Relaxed surfaces of YCoSi2 (Immm)

Miller indices refer to the conventional cell with roughly a = 4.0 Å, b = 8.3 Å, c = 15.6 Å. A slab's termination, or an adsorbate's site, needn't be the most stable one. Unless it was free, the lattice is the bulk crystal's, which may come from another functional.

A (001) slab (16 Co, 32 Si and 16 Y atoms), relaxed in r2SCAN:
64
Lattice="8.0869 0 0 0 8.3654 0 0 0 30.5018" pbc="T T F"
Y 0 1.995 7.918
Y 0 6.37 7.918
Si 1.883 0 8.757
Si 6.204 0 8.757
Si 1.662 4.183 9.172
Si 6.425 4.183 9.172
Co 2.016 2.062 9.876
Co 6.071 2.062 9.876
Co 2.016 6.303 9.876
Co 6.071 6.303 9.876
Si 4.043 2.882 10.488
Si 4.043 5.484 10.488
Y 4.043 0 10.613
Si 0 2.828 10.695
Si 0 5.537 10.695
Y 0 0 10.847
Y 2.059 4.183 12.116
Y 6.028 4.183 12.116
Si 2.052 1.313 12.258
Si 6.035 1.313 12.258
Si 2.052 7.052 12.258
Si 6.035 7.052 12.258
Co 0 2.079 12.984
Co 4.043 2.088 13.001
Co 0 6.287 12.984
Co 4.043 6.278 13.001
Si 4.043 0 13.783
Si 0 0 13.962
Si 0 4.183 14.078
Si 4.043 4.183 14.081
Y 2.018 2.146 15.251
Y 6.069 2.146 15.251
Y 2.018 6.219 15.251
Y 6.069 6.219 15.251
Si 0 4.183 16.424
Si 4.043 4.183 16.421
Si 0 0 16.54
Si 4.043 0 16.719
Co 0 2.079 17.518
Co 4.043 2.088 17.501
Co 0 6.287 17.518
Co 4.043 6.278 17.501
Si 2.052 1.313 18.244
Si 6.035 1.313 18.244
Si 2.052 7.052 18.244
Si 6.035 7.052 18.244
Y 2.059 4.183 18.386
Y 6.028 4.183 18.386
Y 0 0 19.655
Si 0 2.828 19.807
Si 0 5.537 19.807
Y 4.043 0 19.889
Si 4.043 2.882 20.014
Si 4.043 5.484 20.014
Co 2.016 2.062 20.625
Co 6.071 2.062 20.625
Co 2.016 6.303 20.625
Co 6.071 6.303 20.625
Si 1.662 4.183 21.33
Si 6.425 4.183 21.33
Si 1.883 0 21.745
Si 6.204 0 21.745
Y 0 1.995 22.584
Y 0 6.37 22.584

A (001) slab (8 Co, 16 Si and 8 Y atoms), relaxed in r2SCAN:
32
Lattice="4.0434 0 0 0 8.3654 0 0 0 29.2093" pbc="T T F"
Y 0 0 7.601
Si 0 2.962 7.976
Si 0 5.403 7.976
Co 2.022 2.064 8.556
Co 2.022 6.301 8.556
Si 2.022 4.183 9.278
Si 2.022 0 9.568
Y 0 2.017 10.828
Y 0 6.348 10.828
Si 2.022 0 11.961
Si 2.022 4.183 12.133
Co 2.022 2.102 13.045
Co 2.022 6.263 13.045
Si 0 2.862 13.766
Si 0 5.503 13.766
Y 0 0 13.951
Y 2.022 4.183 15.258
Si 2.022 1.321 15.443
Si 2.022 7.045 15.443
Co 0 2.081 16.165
Co 0 6.285 16.165
Si 0 0 17.077
Si 0 4.183 17.248
Y 2.022 2.166 18.381
Y 2.022 6.2 18.381
Si 0 4.183 19.641
Si 0 0 19.931
Co 0 2.119 20.653
Co 0 6.247 20.653
Si 2.022 1.22 21.233
Si 2.022 7.145 21.233
Y 2.022 4.183 21.608

A (105) slab (20 Co, 40 Si and 20 Y atoms), relaxed in r2SCAN:
80
Lattice="8.3654 0 0 -4.1827 12.6474 0 0 0 26.1708" pbc="T T F"
Si 0 0.283 7.994
Y 4.183 5.57 7.96
Co -2.082 7.813 8.009
Co 2.082 7.813 8.008
Y 0 3.162 8.121
Si 2.909 3.023 8.246
Si 5.456 3.024 8.246
Si -1.229 5.816 8.343
Si 1.23 5.816 8.342
Si 4.183 8.502 8.315
Si 4.183 0.434 8.444
Y -2.113 10.704 8.48
Y 2.113 10.704 8.48
Si 0 8.415 8.572
Co 2.048 1.027 8.751
Co 6.318 1.028 8.751
Co 2.105 4.503 9.979
Co 6.26 4.504 9.979
Si 4.183 9.813 10.395
Si 1.326 2.473 10.595
Si 7.039 2.473 10.596
Y -2.169 7.511 10.64
Y 2.169 7.511 10.639
Si 0 9.896 10.647
Y 4.182 2.393 10.716
Si 0 5.081 10.69
Si -1.382 12.598 10.674
Si 1.382 12.598 10.674
Si 4.183 5.184 10.818
Y 4.183 12.626 10.764
Co -2.096 10.53 11.362
Co 2.096 10.53 11.36
Co 2.073 1.41 12.492
Co 6.293 1.409 12.492
Si 4.183 6.589 12.717
Si 0 6.694 12.857
Si -1.275 9.18 12.975
Si 1.275 9.181 12.975
Y 0 11.823 13.032
Y 2.119 4.289 13.085
Y 6.246 4.288 13.085
Y 4.183 9.401 13.139
Si -2.907 12.044 13.195
Si 2.907 12.044 13.196
Si 0 1.882 13.313
Si 4.183 1.987 13.454
Co -2.073 7.167 13.679
Co 2.073 7.167 13.678
Co -2.086 10.694 14.809
Co 2.087 10.694 14.811
Si 4.183 3.392 15.353
Y 0 8.598 15.407
Y 2.169 1.065 15.531
Y 6.196 1.066 15.531
Si 0 3.495 15.481
Y 4.183 6.183 15.455
Si -2.801 8.626 15.497
Si 2.801 8.626 15.497
Si 4.183 11.328 15.523
Si -1.326 6.104 15.575
Si 1.326 6.104 15.575
Si 0 11.411 15.775
Co 2.106 4.073 16.191
Co 6.26 4.073 16.192
Co -2.048 7.549 17.42
Co 2.048 7.549 17.42
Si 0 0.162 17.599
Si 4.183 8.143 17.726
Y -2.07 10.52 17.691
Y 2.07 10.52 17.691
Si 1.229 2.761 17.828
Si 7.136 2.761 17.829
Si 4.183 0.075 17.856
Si 2.909 5.553 17.925
Si 5.456 5.553 17.925
Y 0 5.415 18.05
Co 2.082 0.764 18.161
Co 6.283 0.764 18.162
Y 4.183 3.006 18.211
Si 0 8.293 18.177

A (103) slab (16 Co, 32 Si and 16 Y atoms), relaxed in r2SCAN:
64
Lattice="8.3654 0 0 -4.1827 9.7242 0 0 0 27.4122" pbc="T T F"
Y 0 8.57 7.797
Si -2.932 8.441 7.871
Si 2.932 8.441 7.871
Si 0 5.673 8.161
Si 4.183 5.854 8.516
Co -2.061 6.489 8.732
Co 2.061 6.489 8.732
Y 2.034 3.44 9.111
Y 6.331 3.44 9.111
Co 2.11 0.382 9.22
Co 6.256 0.382 9.22
Si 0 1.244 9.475
Si 4.183 1.257 9.624
Si -1.327 8.238 10.251
Si 1.327 8.238 10.251
Y 4.183 8.213 10.371
Si 2.813 5.8 10.818
Si 5.552 5.8 10.818
Y 0 5.826 10.973
Si 0 2.988 11.247
Si 4.183 3.169 11.379
Co 2.097 3.94 11.924
Co 6.268 3.94 11.924
Y 2.066 0.895 12.073
Y 6.299 0.895 12.073
Co -2.083 7.612 12.314
Co 2.083 7.612 12.314
Si 0 8.286 12.959
Si 4.183 8.392 13.092
Y 4.183 5.624 13.353
Si -1.305 5.827 13.493
Si 1.305 5.827 13.493
Si 2.878 3.17 13.919
Si 5.488 3.17 13.919
Y 0 3.373 14.059
Si 0 0.604 14.32
Si 4.183 0.711 14.453
Co 2.1 1.385 15.098
Co 6.265 1.385 15.098
Y -2.116 8.102 15.339
Y 2.116 8.102 15.339
Co -2.085 5.056 15.488
Co 2.085 5.056 15.488
Si 0 5.828 16.033
Si 4.183 6.008 16.165
Y 4.183 3.171 16.439
Si -1.37 3.197 16.595
Si 1.37 3.197 16.595
Y 0 0.783 17.041
Si 2.855 0.759 17.161
Si 5.51 0.759 17.161
Si 0 7.74 17.788
Si 4.183 7.753 17.937
Co -2.073 8.615 18.192
Co 2.073 8.615 18.192
Y -2.149 5.557 18.301
Y 2.149 5.557 18.301
Co 2.121 2.508 18.681
Co 6.244 2.508 18.681
Si 0 3.142 18.896
Si 4.183 3.324 19.251
Si 1.25 0.555 19.541
Si 7.115 0.555 19.541
Y 4.183 0.426 19.615

A (013) slab (12 Co, 24 Si and 12 Y atoms), relaxed in r2SCAN:
48
Lattice="4.0434 0 0 2.0217 14.6706 0 0 0 27.2408" pbc="T T F"
Y 2.022 8.883 7.579
Co 4.043 11.38 8
Si 4.043 6.879 8.111
Si 2.022 3.946 8.256
Y 4.043 1.651 8.416
Si 4.043 13.521 8.448
Co 2.022 6.157 8.617
Si 2.022 11.496 8.905
Si 4.043 9.518 9.466
Co 2.022 0.334 10.037
Si 2.022 2.733 10.288
Y 4.043 4.987 10.398
Si 2.022 7.482 10.378
Si 2.022 13.932 10.355
Co 2.022 9.715 10.56
Y 4.043 11.968 10.939
Y 4.043 1.621 11.959
Co 2.022 3.872 12.348
Si 4.043 14.367 12.506
Si 2.022 6.137 12.625
Y 4.043 8.638 12.571
Si 2.022 10.961 12.605
Co 2.022 13.334 12.713
Si 4.043 4.146 13.325
Si 2.022 1.928 13.916
Co 2.022 7.41 14.527
Si 2.022 9.783 14.635
Si 2.022 14.607 14.615
Si 4.043 6.377 14.734
Y 4.043 12.106 14.67
Co 4.043 2.201 14.893
Y 2.022 4.453 15.282
Y 4.043 8.776 16.302
Co 2.022 11.029 16.681
Y 2.022 1.087 16.843
Si 2.022 6.812 16.885
Si 2.022 13.262 16.863
Si 4.043 3.34 16.952
Co 4.043 5.739 17.204
Si 4.043 11.226 17.774
Si 2.022 9.248 18.336
Co 2.022 14.587 18.624
Y 2.022 4.423 18.825
Si 4.043 7.223 18.793
Si 4.043 2.127 18.985
Si 4.043 13.865 19.13
Co 4.043 9.364 19.24
Y 2.022 11.861 19.661
